Monoclinic In4CaBi2 from first principles

This crystal was modelled from Li4SrBi2 (R-3m; itself a constructed crystal) by replacing Sr by Ca, then replacing Li by In.

Method
PBEsol: plane-wave DFT (Quantum ESPRESSO), gave the structure
mTASK: meta-GGA DFT (VASP), at the PBEsol geometry

Computing times, on virtual CPUs of a shared Intel Xeon server
Method | k-points | One run
PBEsol (Quantum ESPRESSO) | 9×9×5 | 4.1 min on 16 CPUs
r2SCAN (GPAW) | 9×9×5 | not given
mTASK (VASP) | 9×9×5 | not given
HSE06 (VASP) | 5×5×3 | not given
One run is the wall time to compute the 7-atom cell from scratch, at fixed geometry with those k-points, plus any analysis of its bands, orbitals and charges, which differs between methods.

The cell's proportions changed by 41% as it relaxed. A machine-learned potential finds that this structure, once disturbed, distorts and gains at least 38 meV per atom. mTASK is a more strongly nonlocal form of the meta-GGA TASK, made for the gaps of low-dimensional materials. The density of states is a broadened average over interpolated bands, and can be 20% or more from the value at the Fermi level itself.

Properties
Property | Method and value
Formation energy (eV/atom) | PBEsol gives −0.176
Volume per atom (Å³) | PBEsol gives 28.04
Density of states at E_F (states/eV per atom) | PBEsol gives 0.53, mTASK gives 0.44

It has no band gap in PBEsol, and the states at the Fermi level are mainly Bi p and In p. The machine-learned potential PET-MAD-S 1.6 has no result, as it relaxes the crystal to another structure.

Structure
The crystal is monoclinic (C2/m). Its primitive cell in JSON:
{"lattice_angstrom": [[2.9409, 4.3891, -0.47], [-2.9409, 4.3891, -0.47], [0.0, -3.8612, 8.0156]], "species": ["In", "In", "In", "In", "Ca", "Bi", "Bi"], "fractional": [[0.157, 0.157, 0.4389], [0.843, 0.843, 0.5611], [0.4303, 0.4303, 0.2874], [0.5697, 0.5697, 0.7126], [0.0, 0.0, 0.0], [0.2756, 0.2756, 0.8428], [0.7244, 0.7244, 0.1572]]}